Relaxed structures from a DFT study of Be on Ga's site at the coherent twin boundary on (111) in GaP (F-43m); a rotation twin

They can include metastable forms, forms that only their symmetry keeps from distorting, and reference structures, such as a clean host or a free molecule. Many lattices were held, and may come from another functional. Learned potentials proposed many of the starting structures, and made any amorphous part.

A periodic cell with the fault and no guest (GaP), relaxed in r2SCAN:
{"group": "P6_3mc", "cell": {"a": 3.865, "c": 69.459}, "sites": [["Ga", "2a", 0, 0, 0.0911], ["Ga", "2a", 0, 0, 0.2273], ["Ga", "2a", 0, 0, 0.3185], ["Ga", "2a", 0, 0, 0.4548], ["Ga", "2b", "1/3", "2/3", 0.0456], ["Ga", "2b", "1/3", "2/3", 0.1819], ["Ga", "2b", "1/3", "2/3", 0.3639], ["Ga", "2b", "1/3", "2/3", 0.5002], ["Ga", "2b", "1/3", "2/3", 0.6365], ["Ga", "2b", "1/3", "2/3", 0.773], ["Ga", "2b", "1/3", "2/3", 0.9093], ["P", "2a", 0, 0, 0.057], ["P", "2a", 0, 0, 0.1933], ["P", "2a", 0, 0, 0.2844], ["P", "2a", 0, 0, 0.4207], ["P", "2b", "1/3", "2/3", 0.0115], ["P", "2b", "1/3", "2/3", 0.1479], ["P", "2b", "1/3", "2/3", 0.3298], ["P", "2b", "1/3", "2/3", 0.4661], ["P", "2b", "1/3", "2/3", 0.6024], ["P", "2b", "1/3", "2/3", 0.7387], ["P", "2b", "1/3", "2/3", 0.8752]]}

A periodic cell with the fault and a point defect at one site (1 Be, 143 Ga and 144 P atoms, charge -1), relaxed in r2SCAN:
288
Lattice="11.5961 -6.695 0 0 13.3901 0 0 0 37.8991" pbc="T T T"
Ga 5.8 -3.348 0.005
Ga 9.664 -3.347 0.004
Ga 0 0.001 0.004
Ga 3.865 0.001 0.004
Ga 7.731 0.001 0.002
Ga 1.933 3.348 0.004
Ga 5.796 3.347 0.005
Ga 9.664 3.349 0.004
Ga 0 6.698 0.005
Ga 3.866 6.696 0.002
Ga 7.732 6.696 0.004
Ga 1.933 10.044 0.004
P 5.802 -3.349 2.367
P 9.665 -3.348 2.366
P 0 0.001 2.364
P 3.864 0 2.366
P 7.731 0.001 2.363
P 1.932 3.347 2.366
P 5.794 3.346 2.367
P 9.663 3.35 2.366
P 0 6.701 2.367
P 3.865 6.696 2.363
P 7.732 6.695 2.366
P 1.933 10.045 2.366
Ga 7.736 -4.466 3.17
Ga 1.931 -1.114 3.168
Ga 5.798 -1.116 3.159
Ga 9.664 -1.115 3.159
Ga 0 2.231 3.168
Ga 3.86 2.229 3.17
Ga 7.731 2.233 3.159
Ga 1.932 5.58 3.159
Ga 5.798 5.58 3.159
Ga 9.665 5.581 3.168
Ga 0 8.934 3.17
Ga 3.866 8.928 3.159
P 7.745 -4.471 5.531
P 1.926 -1.112 5.524
P 5.798 -1.116 5.519
P 9.665 -1.115 5.519
P 0 2.224 5.524
P 3.852 2.224 5.531
P 7.73 2.232 5.519
P 1.932 5.58 5.519
P 5.798 5.579 5.519
P 9.67 5.583 5.524
P 0 8.943 5.531
P 3.866 8.927 5.519
Ga 3.858 -2.227 6.309
Ga 7.732 -2.235 6.31
Ga 5.794 1.118 6.31
Ga 9.667 1.119 6.31
Ga 0 4.455 6.31
Ga 3.865 4.46 6.31
Ga 7.738 4.468 6.309
Ga 1.929 7.814 6.31
Ga 5.802 7.813 6.31
Ga 9.676 -5.586 6.366
Ga 1.921 1.109 6.366
Ga 0 11.173 6.366
P 9.786 -5.651 8.715
P 3.86 -2.229 8.669
P 7.745 -2.243 8.67
P 1.81 1.045 8.715
P 5.782 1.109 8.671
P 9.666 1.133 8.671
P 0 4.457 8.669
P 3.852 4.453 8.671
P 7.736 4.466 8.669
P 1.93 7.828 8.671
P 5.814 7.804 8.671
P 0 11.3 8.715
Ga 9.676 -3.406 9.438
Ga 5.796 -3.346 9.446
Ga 3.809 0.018 9.439
Ga 7.731 0 9.45
Ga 1.92 3.289 9.438
Ga 5.801 3.349 9.446
Ga 9.708 3.388 9.439
Ga 0 6.692 9.446
Ga 3.866 6.695 9.45
Ga 7.788 6.713 9.439
Ga 1.889 10.083 9.439
Be 0 0 9.454
P 0 -0.001 11.689
P 9.665 -3.358 11.826
P 5.797 -3.348 11.829
P 3.856 0.003 11.827
P 7.731 -0.001 11.831
P 1.931 3.337 11.826
P 5.798 3.347 11.829
P 9.671 3.353 11.826
P 0 6.694 11.829
P 3.865 6.694 11.831
P 7.74 6.698 11.827
P 1.925 10.048 11.826
Ga 9.709 -5.606 12.586
Ga 3.86 -2.229 12.605
Ga 7.737 -2.238 12.608
Ga 1.887 1.089 12.586
Ga 5.79 1.112 12.608
Ga 9.664 1.124 12.608
Ga 0 4.457 12.605
Ga 3.858 4.458 12.608
Ga 7.736 4.466 12.605
Ga 1.931 7.819 12.608
Ga 5.806 7.807 12.608
Ga 0 11.21 12.586
P 9.67 -5.584 14.967
P 3.863 -2.231 14.98
P 7.732 -2.233 14.981
P 1.926 1.111 14.967
P 5.796 1.115 14.981
P 9.663 1.117 14.981
P 0 4.461 14.98
P 3.864 4.462 14.981
P 7.732 4.464 14.98
P 1.932 7.812 14.981
P 5.799 7.81 14.981
P 0 11.165 14.967
Ga 7.739 -4.469 15.757
Ga 1.928 -1.114 15.763
Ga 5.797 -1.118 15.763
Ga 9.664 -1.117 15.764
Ga 0 2.227 15.763
Ga 3.856 2.226 15.757
Ga 7.73 2.232 15.764
Ga 1.931 5.578 15.764
Ga 5.798 5.577 15.763
Ga 9.667 5.581 15.763
Ga 0 8.936 15.757
Ga 3.866 8.927 15.764
P 7.733 -4.465 18.134
P 1.932 -1.116 18.138
P 5.798 -1.117 18.138
P 9.663 -1.116 18.138
P 0 2.231 18.138
P 3.862 2.23 18.134
P 7.73 2.231 18.138
P 1.932 5.579 18.138
P 5.798 5.578 18.138
P 9.663 5.579 18.138
P 0 8.929 18.134
P 3.865 8.926 18.138
Ga 5.8 -3.349 18.922
Ga 9.663 -3.349 18.924
Ga -0.001 -0.001 18.924
Ga 3.864 -0.001 18.924
Ga 7.73 -0.001 18.924
Ga 1.932 3.346 18.924
Ga 5.795 3.346 18.922
Ga 9.663 3.347 18.924
Ga -0.001 6.697 18.922
Ga 3.865 6.694 18.924
Ga 7.731 6.694 18.924
Ga 1.932 10.043 18.924
P 5.798 -3.348 21.296
P 9.663 -3.348 21.297
P 0 0 21.298
P 3.865 0 21.297
P 7.73 0 21.297
P 1.932 3.347 21.297
P 5.797 3.347 21.296
P 9.663 3.347 21.297
P 0 6.696 21.296
P 3.865 6.695 21.297
P 7.73 6.695 21.297
P 1.932 10.042 21.297
Ga 9.663 -5.58 22.085
Ga 3.865 -2.232 22.084
Ga 7.73 -2.232 22.085
Ga 1.932 1.116 22.085
Ga 5.797 1.115 22.085
Ga 9.663 1.116 22.085
Ga -0.001 4.463 22.084
Ga 3.865 4.463 22.085
Ga 7.73 4.463 22.084
Ga 1.932 7.811 22.085
Ga 5.798 7.81 22.085
Ga -0.001 11.158 22.086
P 9.663 -5.579 24.457
P 3.865 -2.232 24.456
P 7.73 -2.232 24.456
P 1.932 1.116 24.457
P 5.798 1.116 24.456
P 9.663 1.116 24.456
P 0 4.464 24.456
P 3.865 4.463 24.456
P 7.73 4.463 24.456
P 1.932 7.811 24.456
P 5.798 7.811 24.456
P 0 11.158 24.457
Ga 7.73 -4.463 25.246
Ga 1.932 -1.116 25.246
Ga 5.798 -1.116 25.246
Ga 9.663 -1.116 25.246
Ga -0.001 2.232 25.246
Ga 3.865 2.232 25.246
Ga 7.73 2.232 25.246
Ga 1.932 5.579 25.246
Ga 5.798 5.579 25.246
Ga 9.663 5.579 25.246
Ga -0.001 8.927 25.246
Ga 3.865 8.927 25.246
P 7.73 -4.463 27.614
P 1.932 -1.116 27.614
P 5.798 -1.115 27.614
P 9.663 -1.115 27.614
P -0.001 2.232 27.614
P 3.865 2.232 27.614
P 7.73 2.232 27.614
P 1.932 5.58 27.614
P 5.798 5.58 27.614
P 9.663 5.579 27.614
P 0 8.927 27.614
P 3.865 8.927 27.614
Ga 5.797 -3.347 28.411
Ga 9.663 -3.347 28.41
Ga -0.001 0 28.411
Ga 3.865 0 28.41
Ga 7.73 0 28.41
Ga 1.932 3.348 28.41
Ga 5.797 3.348 28.411
Ga 9.663 3.348 28.41
Ga -0.001 6.695 28.411
Ga 3.865 6.695 28.41
Ga 7.73 6.695 28.41
Ga 1.932 10.043 28.41
P 5.798 -3.347 30.79
P 9.664 -3.347 30.789
P 0 0.001 30.79
P 3.865 0.001 30.789
P 7.731 0.001 30.789
P 1.933 3.348 30.789
P 5.798 3.348 30.79
P 9.663 3.348 30.789
P 0 6.696 30.79
P 3.865 6.696 30.789
P 7.731 6.696 30.789
P 1.933 10.043 30.789
Ga 7.731 -4.463 31.584
Ga 1.933 -1.115 31.585
Ga 5.798 -1.115 31.585
Ga 9.663 -1.115 31.585
Ga 0 2.233 31.585
Ga 3.865 2.232 31.584
Ga 7.731 2.232 31.585
Ga 1.933 5.58 31.584
Ga 5.798 5.58 31.584
Ga 9.663 5.58 31.585
Ga 0 8.928 31.584
Ga 3.865 8.927 31.585
P 7.731 -4.462 33.948
P 1.933 -1.115 33.949
P 5.798 -1.115 33.949
P 9.664 -1.115 33.948
P 0 2.233 33.949
P 3.865 2.233 33.948
P 7.731 2.233 33.949
P 1.933 5.58 33.948
P 5.798 5.58 33.948
P 9.663 5.58 33.949
P 0 8.928 33.948
P 3.866 8.928 33.949
Ga 9.663 -5.578 34.743
Ga 3.866 -2.231 34.744
Ga 7.731 -2.231 34.742
Ga 1.933 1.117 34.743
Ga 5.798 1.117 34.743
Ga 9.663 1.117 34.743
Ga 0 4.465 34.744
Ga 3.865 4.465 34.743
Ga 7.731 4.465 34.744
Ga 1.933 7.812 34.743
Ga 5.798 7.812 34.743
Ga 0 11.159 34.743
P 9.664 -5.578 37.106
P 3.867 -2.231 37.108
P 7.732 -2.231 37.106
P 1.933 1.117 37.106
P 5.798 1.116 37.106
P 9.664 1.118 37.106
P 0 4.466 37.108
P 3.865 4.464 37.106
P 7.73 4.464 37.108
P 1.933 7.813 37.106
P 5.799 7.811 37.106
P 0 11.159 37.106

A periodic cell with the fault and a point defect at one site (1 Be, 143 Ga and 144 P atoms, charge -1), relaxed in r2SCAN:
288
Lattice="11.5961 -6.695 0 0 13.3901 0 0 0 37.8991" pbc="T T T"
Ga 5.799 -3.343 0
Ga 9.664 -3.343 0
Ga 0.001 0.004 -0.001
Ga 3.867 0.004 0
Ga 7.732 0.004 0.001
Ga 1.934 3.352 0
Ga 5.799 3.352 -0.001
Ga 9.664 3.351 0.001
Ga 0.001 6.7 0
Ga 3.867 6.699 0.001
Ga 7.731 6.699 0.001
Ga 1.934 10.046 0
P 5.801 -3.346 2.364
P 9.665 -3.345 2.363
P 0.002 0.002 2.362
P 3.867 0.002 2.363
P 7.733 0.002 2.365
P 1.934 3.35 2.363
P 9.664 3.349 2.365
P 5.8 3.35 2.363
P 0.002 6.698 2.364
P 3.867 6.698 2.365
P 7.732 6.697 2.365
P 1.934 10.044 2.363
Ga 7.734 -4.462 3.162
Ga 1.935 -1.114 3.159
Ga 5.8 -1.113 3.16
Ga 9.666 -1.114 3.162
Ga 0.001 2.234 3.159
Ga 3.868 2.234 3.159
Ga 7.732 2.233 3.162
Ga 1.935 5.581 3.16
Ga 5.799 5.581 3.162
Ga 9.666 5.581 3.16
Ga 0.002 8.93 3.162
Ga 3.867 8.93 3.162
P 7.736 -4.465 5.524
P 1.935 -1.115 5.519
P 5.8 -1.116 5.522
P 9.669 -1.117 5.524
P 0.003 2.231 5.519
P 3.867 2.232 5.519
P 7.73 2.23 5.524
P 1.935 5.579 5.521
P 5.797 5.578 5.524
P 9.666 5.58 5.522
P 0.002 8.93 5.524
P 3.868 8.931 5.524
Ga 9.671 -5.58 6.324
Ga 3.866 -2.226 6.324
Ga 7.734 -2.232 6.316
Ga 1.936 1.116 6.319
Ga 5.795 1.114 6.324
Ga 9.665 1.116 6.317
Ga 0.006 4.459 6.324
Ga 3.863 4.46 6.324
Ga 7.733 4.464 6.316
Ga 1.935 7.812 6.316
Ga 5.801 7.811 6.317
Ga 0.004 11.163 6.324
P 9.678 -5.585 8.683
P 3.866 -2.22 8.684
P 7.734 -2.233 8.675
P 1.935 1.115 8.667
P 5.788 1.11 8.683
P 9.665 1.115 8.676
P 0.012 4.454 8.683
P 3.857 4.454 8.684
P 7.733 4.462 8.674
P 1.935 7.81 8.674
P 5.8 7.809 8.676
P 0.004 11.17 8.683
Ga 9.668 -3.35 9.474
Ga 5.796 -3.345 9.471
Ga 0.02 0.008 9.525
Ga 3.85 0.008 9.526
Ga 7.727 0.001 9.471
Ga 1.935 3.326 9.526
Ga 5.798 3.345 9.473
Ga 9.67 3.35 9.47
Ga 0.003 6.688 9.471
Ga 3.867 6.688 9.471
Ga 7.739 6.696 9.471
Ga 1.935 10.044 9.474
P 9.671 -3.354 11.845
P 5.787 -3.339 11.844
P 7.715 0.002 11.844
P 5.793 3.341 11.845
P 9.677 3.356 11.843
P 0.004 6.676 11.844
P 3.863 6.676 11.844
P 7.748 6.698 11.844
P 1.934 10.047 11.845
P 0.124 0.069 11.888
P 3.743 0.068 11.888
P 1.934 3.203 11.888
Ga 9.721 -5.603 12.609
Ga 3.856 -2.175 12.609
Ga 7.735 -2.237 12.618
Be 1.933 1.113 12.625
Ga 5.742 1.092 12.609
Ga 9.664 1.113 12.618
Ga 0.047 4.422 12.609
Ga 3.82 4.422 12.609
Ga 7.728 4.459 12.618
Ga 1.933 7.813 12.618
Ga 5.799 7.808 12.618
Ga 0.011 11.216 12.608
P 1.932 1.112 14.836
P 9.672 -5.581 14.982
P 3.859 -2.228 14.982
P 7.729 -2.234 14.988
P 5.789 1.115 14.983
P 9.663 1.113 14.987
P 0.002 4.452 14.982
P 3.863 4.451 14.982
P 7.732 4.461 14.987
P 1.933 7.806 14.988
P 5.798 7.808 14.987
P 0.006 11.162 14.982
Ga 1.932 -1.065 15.735
Ga 0.046 2.202 15.735
Ga 3.817 2.201 15.735
Ga 5.792 -1.115 15.763
Ga 9.67 -1.124 15.762
Ga 7.722 2.225 15.762
Ga 1.933 5.569 15.763
Ga 5.791 5.571 15.762
Ga 9.669 5.579 15.763
Ga 0.001 8.933 15.761
Ga 3.864 8.932 15.762
Ga 7.739 8.92 15.761
P 1.932 -1.111 18.119
P 5.796 -1.117 18.139
P 9.664 -1.119 18.137
P 0.006 2.225 18.119
P 3.858 2.225 18.119
P 7.729 2.228 18.136
P 1.932 5.574 18.138
P 5.796 5.576 18.137
P 9.664 5.577 18.138
P -0.001 8.925 18.136
P 3.864 8.925 18.136
P 7.731 8.923 18.136
Ga 9.671 -3.356 18.911
Ga 0.004 0 18.918
Ga 3.859 0 18.918
Ga 7.729 -0.004 18.92
Ga 1.932 3.339 18.918
Ga 5.788 3.34 18.911
Ga 9.662 3.345 18.92
Ga 0 6.692 18.919
Ga 3.863 6.692 18.92
Ga 7.73 6.691 18.92
Ga 5.798 10.041 18.92
Ga 1.931 10.05 18.911
P 9.664 -3.351 21.288
P 3.863 -0.001 21.293
P 7.729 -0.002 21.295
P 11.595 -0.002 21.294
P 1.931 3.345 21.293
P 5.794 3.344 21.288
P 9.662 3.345 21.295
P 3.864 6.693 21.295
P 7.729 6.693 21.295
P 1.931 10.043 21.288
P 5.796 10.041 21.294
P -0.001 13.388 21.293
Ga 7.731 -2.235 22.077
Ga 11.595 -2.235 22.079
Ga 1.931 1.114 22.081
Ga 5.795 1.114 22.079
Ga 9.662 1.114 22.08
Ga 3.863 4.461 22.079
Ga 7.727 4.46 22.077
Ga 11.595 4.462 22.079
Ga 1.931 7.812 22.077
Ga 5.796 7.809 22.08
Ga 9.662 7.809 22.079
Ga 3.862 11.158 22.079
P 7.729 -2.233 24.451
P 11.593 -2.233 24.452
P 1.93 1.115 24.454
P 5.795 1.115 24.452
P 9.661 1.115 24.453
P 3.863 4.463 24.452
P 7.728 4.462 24.451
P 11.594 4.462 24.452
P 1.93 7.811 24.451
P 5.795 7.81 24.453
P 9.661 7.81 24.452
P 3.862 11.157 24.452
Ga 11.593 -4.464 25.24
Ga 5.795 -1.116 25.239
Ga 9.66 -1.117 25.24
Ga 3.862 2.231 25.24
Ga 7.728 2.231 25.24
Ga 11.593 2.231 25.24
Ga 1.93 5.578 25.239
Ga 5.795 5.578 25.24
Ga 9.66 5.578 25.239
Ga 3.862 8.926 25.24
Ga 7.728 8.926 25.24
Ga 1.93 12.273 25.24
P 7.728 -4.463 27.61
P 11.593 -4.463 27.61
P 1.93 -1.115 27.61
P 5.795 -1.115 27.609
P 9.66 -1.116 27.61
P 3.862 2.232 27.61
P 7.728 2.232 27.61
P 11.593 2.232 27.61
P 1.93 5.58 27.609
P 5.795 5.58 27.61
P 9.66 5.58 27.609
P 3.862 8.927 27.61
Ga 5.795 -3.347 28.405
Ga 9.66 -3.347 28.405
Ga 3.862 0.001 28.405
Ga 7.727 0.001 28.405
Ga 11.593 0 28.405
Ga 1.93 3.348 28.405
Ga 5.795 3.348 28.405
Ga 9.66 3.348 28.405
Ga 3.862 6.696 28.405
Ga 7.728 6.696 28.405
Ga 11.593 6.696 28.405
Ga 1.929 10.043 28.405
P 11.594 -6.693 30.786
P 5.796 -3.345 30.786
P 9.661 -3.345 30.786
P 3.863 0.002 30.786
P 7.728 0.002 30.786
P 11.594 0.002 30.786
P 5.796 3.35 30.786
P 9.661 3.35 30.786
P 1.93 3.35 30.786
P 3.863 6.697 30.786
P 7.729 6.697 30.786
P 1.93 10.045 30.786
Ga 7.729 -4.461 31.58
Ga 11.594 -4.461 31.579
Ga 1.931 -1.114 31.579
Ga 5.796 -1.113 31.579
Ga 9.661 -1.113 31.579
Ga 3.863 2.234 31.579
Ga 7.729 2.234 31.58
Ga 11.594 2.234 31.579
Ga 1.931 5.582 31.58
Ga 5.796 5.582 31.579
Ga 9.661 5.582 31.579
Ga 3.863 8.929 31.579
P 7.73 -4.459 33.945
P 1.932 -1.112 33.945
P 5.797 -1.112 33.945
P 9.663 -1.112 33.945
P -0.001 2.236 33.945
P 3.865 2.236 33.945
P 7.73 2.236 33.945
P 1.932 5.583 33.945
P 5.797 5.583 33.945
P 9.663 5.583 33.945
P -0.001 8.93 33.945
P 3.865 8.931 33.945
Ga 9.662 -5.575 34.738
Ga 3.865 -2.228 34.738
Ga 7.73 -2.227 34.738
Ga 1.932 1.12 34.738
Ga 5.797 1.12 34.739
Ga 9.662 1.12 34.739
Ga -0.001 4.467 34.739
Ga 3.864 4.468 34.738
Ga 7.731 4.468 34.738
Ga 1.932 7.815 34.738
Ga 5.797 7.815 34.739
Ga -0.001 11.162 34.739
P 9.664 -5.575 37.104
P 3.866 -2.228 37.104
P 7.731 -2.227 37.104
P 1.934 1.12 37.103
P 5.799 1.12 37.104
P 9.664 1.12 37.104
P 0.001 4.468 37.104
P 3.866 4.468 37.104
P 7.732 4.468 37.104
P 1.934 7.815 37.104
P 5.799 7.815 37.104
P 0 11.162 37.104

A periodic cell with the fault and a point defect at one site (1 Be, 143 Ga and 144 P atoms, charge -1), relaxed in r2SCAN:
288
Lattice="11.5961 -6.695 0 0 13.3901 0 0 0 37.8991" pbc="T T T"
Ga 5.799 -3.346 0.004
Ga 9.67 -3.35 0.016
Ga 0.003 0.003 0.013
Ga 3.864 0.003 0.013
Ga 7.731 0.001 0.004
Ga 1.933 3.347 0.013
Ga 5.793 3.345 0.015
Ga 9.664 3.349 0.004
Ga 0.001 6.696 0.004
Ga 3.866 6.696 0.004
Ga 7.732 6.696 0.004
Ga 1.934 10.05 0.016
P 9.676 -3.354 2.377
P 5.798 -3.346 2.364
P 0.005 0.005 2.369
P 3.858 0.005 2.369
P 7.73 0.001 2.364
P 1.932 3.341 2.37
P 5.784 3.341 2.377
P 9.663 3.349 2.364
P 0 6.696 2.364
P 3.864 6.696 2.364
P 7.73 6.696 2.364
P 1.932 10.06 2.377
Ga 7.733 -4.46 3.155
Ga 1.932 -1.1 3.212
Ga 5.79 -1.11 3.155
Ga 9.662 -1.118 3.155
Ga 0.012 2.225 3.212
Ga 3.852 2.226 3.212
Ga 7.727 2.235 3.155
Ga 1.932 5.572 3.155
Ga 5.798 5.577 3.155
Ga 9.669 5.584 3.155
Ga 0.003 8.93 3.155
Ga 3.861 8.93 3.155
P 7.745 -4.468 5.517
P 5.789 -1.111 5.516
P 9.675 -1.125 5.516
P 7.713 2.227 5.516
P 1.931 5.572 5.516
P 5.784 5.569 5.516
P 9.668 5.584 5.516
P 0.001 8.944 5.517
P 3.861 8.944 5.516
P 1.931 -0.973 5.563
P 0.121 2.161 5.563
P 3.74 2.161 5.563
Ga 9.718 -5.558 6.279
Ga 3.818 -2.192 6.279
Ga 7.725 -2.228 6.287
Be 1.931 1.117 6.297
Ga 5.74 1.137 6.279
Ga 9.662 1.117 6.291
Ga 0.009 4.405 6.279
Ga 3.853 4.405 6.279
Ga 7.733 4.467 6.287
Ga 1.931 7.807 6.287
Ga 5.796 7.811 6.291
Ga 0.044 11.199 6.279
P 1.93 1.116 8.511
P 9.668 -5.581 8.653
P 3.861 -2.223 8.653
P 7.729 -2.231 8.657
P 5.788 1.114 8.653
P 9.661 1.116 8.659
P 0.004 4.458 8.653
P 3.856 4.458 8.653
P 7.728 4.464 8.657
P 1.931 7.812 8.657
P 5.795 7.812 8.66
P -0.001 11.167 8.653
Ga 9.667 -3.35 9.437
Ga 5.789 -3.341 9.439
Ga 0.043 0.027 9.413
Ga 3.817 0.027 9.412
Ga 7.72 0.004 9.439
Ga 1.93 3.295 9.412
Ga 5.79 3.345 9.437
Ga 9.668 3.354 9.439
Ga 0 6.687 9.439
Ga 3.861 6.687 9.439
Ga 7.736 6.698 9.439
Ga 1.93 10.049 9.437
P 5.794 -3.346 11.826
P 9.66 -3.347 11.824
P 0.005 0.004 11.81
P 3.855 0.004 11.809
P 7.726 0.001 11.826
P 11.594 -0.002 11.826
P 1.93 3.338 11.809
P 5.796 3.348 11.825
P 9.663 3.348 11.826
P 3.863 6.693 11.826
P 7.73 6.696 11.826
P 1.93 10.042 11.825
Ga 9.668 -5.581 12.605
Ga 3.86 -2.224 12.605
Ga 7.728 -2.232 12.611
Ga 1.93 1.115 12.613
Ga 5.788 1.114 12.605
Ga 9.661 1.115 12.61
Ga 0.003 4.457 12.605
Ga 3.857 4.457 12.605
Ga 7.729 4.463 12.611
Ga 1.93 7.811 12.61
Ga 5.795 7.811 12.61
Ga 0 11.165 12.605
P 9.663 -5.58 14.98
P 3.863 -2.231 14.979
P 7.729 -2.232 14.983
P 1.931 1.115 14.985
P 5.794 1.115 14.98
P 9.662 1.115 14.983
P 0 4.461 14.98
P 3.862 4.461 14.98
P 7.729 4.463 14.983
P 11.595 4.464 14.98
P 1.931 7.81 14.983
P 5.796 7.81 14.983
Ga 11.595 -4.464 15.769
Ga 5.795 -1.116 15.768
Ga 9.663 -1.118 15.767
Ga 3.863 2.23 15.769
Ga 7.728 2.23 15.767
Ga 11.594 2.233 15.767
Ga 1.931 5.577 15.768
Ga 5.795 5.578 15.767
Ga 9.662 5.579 15.768
Ga 3.863 8.928 15.767
Ga 7.731 8.925 15.767
Ga 1.931 12.274 15.769
P 5.797 -1.117 18.141
P 9.663 -1.118 18.14
P -0.001 2.23 18.142
P 3.865 2.23 18.142
P 7.729 2.23 18.14
P 1.932 5.578 18.141
P 5.797 5.577 18.14
P 9.663 5.578 18.141
P -0.001 8.926 18.14
P 3.865 8.926 18.14
P 7.731 8.925 18.14
P 1.932 12.272 18.142
Ga 9.663 -3.349 18.929
Ga 3.865 -0.001 18.929
Ga 7.73 -0.002 18.928
Ga 1.932 3.346 18.929
Ga 5.797 3.346 18.93
Ga 9.662 3.346 18.928
Ga -0.001 6.694 18.929
Ga 3.865 6.694 18.928
Ga 7.73 6.693 18.928
Ga 1.932 10.041 18.929
Ga 5.798 10.041 18.929
Ga -0.001 13.389 18.93
P 5.799 -3.349 21.3
P 9.664 -3.349 21.301
P 0.001 -0.002 21.301
P 3.866 -0.002 21.301
P 7.731 -0.002 21.3
P 1.933 3.346 21.3
P 5.799 3.346 21.301
P 9.664 3.346 21.3
P 0.001 6.694 21.3
P 3.866 6.694 21.3
P 7.731 6.693 21.3
P 1.933 10.041 21.301
Ga 3.866 -2.233 22.09
Ga 7.731 -2.233 22.09
Ga 1.933 1.114 22.09
Ga 5.799 1.114 22.09
Ga 9.664 1.114 22.09
Ga 0 4.462 22.09
Ga 3.866 4.462 22.09
Ga 7.731 4.462 22.09
Ga 1.933 7.809 22.09
Ga 5.799 7.809 22.09
Ga 9.664 7.809 22.09
Ga 0 11.156 22.09
P 9.665 -5.581 24.46
P 3.867 -2.233 24.46
P 7.732 -2.233 24.46
P 1.934 1.114 24.459
P 5.8 1.114 24.459
P 9.665 1.114 24.459
P 0.002 4.462 24.459
P 3.867 4.462 24.459
P 7.732 4.462 24.46
P 1.934 7.81 24.46
P 5.8 7.81 24.459
P 0.002 11.157 24.46
Ga 7.733 -4.465 25.251
Ga 1.935 -1.117 25.251
Ga 5.8 -1.117 25.251
Ga 9.665 -1.117 25.251
Ga 0.002 2.23 25.251
Ga 3.867 2.23 25.251
Ga 7.733 2.23 25.251
Ga 1.934 5.578 25.251
Ga 5.8 5.578 25.251
Ga 9.665 5.577 25.251
Ga 0.002 8.925 25.251
Ga 3.867 8.925 25.251
P 7.733 -4.465 27.617
P 1.935 -1.117 27.617
P 5.801 -1.117 27.617
P 9.666 -1.118 27.617
P 0.003 2.23 27.617
P 3.868 2.23 27.617
P 7.733 2.23 27.617
P 1.935 5.578 27.617
P 5.801 5.578 27.617
P 9.666 5.577 27.617
P 0.003 8.925 27.617
P 3.868 8.925 27.617
Ga 5.801 -3.349 28.416
Ga 9.666 -3.349 28.415
Ga 0.002 -0.002 28.416
Ga 3.868 -0.002 28.416
Ga 7.733 -0.002 28.416
Ga 1.935 3.346 28.416
Ga 5.8 3.346 28.415
Ga 9.666 3.346 28.416
Ga 0.003 6.693 28.416
Ga 3.868 6.693 28.416
Ga 7.733 6.693 28.416
Ga 1.935 10.041 28.415
P 5.8 -3.348 30.793
P 9.666 -3.348 30.792
P 0.002 -0.001 30.793
P 3.868 -0.001 30.793
P 7.733 -0.001 30.793
P 1.935 3.347 30.793
P 5.8 3.347 30.792
P 9.666 3.347 30.793
P 0.002 6.695 30.793
P 3.868 6.695 30.793
P 7.733 6.694 30.793
P 1.935 10.042 30.792
Ga 7.734 -4.464 31.589
Ga 1.935 -1.116 31.589
Ga 5.801 -1.116 31.591
Ga 9.666 -1.117 31.589
Ga 0.002 2.232 31.589
Ga 3.867 2.231 31.589
Ga 7.733 2.231 31.589
Ga 1.935 5.579 31.591
Ga 5.8 5.579 31.589
Ga 9.665 5.578 31.591
Ga 0.003 8.927 31.589
Ga 3.867 8.926 31.589
P 7.733 -4.463 33.951
P 1.934 -1.115 33.951
P 5.801 -1.116 33.953
P 9.666 -1.116 33.951
P 0.002 2.232 33.951
P 3.867 2.232 33.951
P 7.732 2.232 33.951
P 1.934 5.581 33.953
P 5.799 5.579 33.951
P 9.664 5.579 33.953
P 0.002 8.927 33.951
P 3.867 8.928 33.951
Ga 9.665 -5.578 34.748
Ga 3.866 -2.23 34.748
Ga 7.735 -2.232 34.75
Ga 1.935 1.117 34.748
Ga 5.799 1.116 34.748
Ga 9.665 1.117 34.746
Ga 0.002 4.463 34.748
Ga 3.866 4.464 34.748
Ga 7.731 4.463 34.749
Ga 1.935 7.814 34.75
Ga 5.8 7.811 34.746
Ga 0.002 11.159 34.748
P 9.665 -5.579 37.11
P 3.866 -2.229 37.11
P 7.736 -2.233 37.112
P 1.933 1.117 37.108
P 5.797 1.116 37.109
P 9.664 1.117 37.107
P 0.002 4.463 37.11
P 3.865 4.464 37.11
P 7.727 4.462 37.112
P 1.934 7.817 37.112
P 5.799 7.812 37.107
P 0.001 11.161 37.11
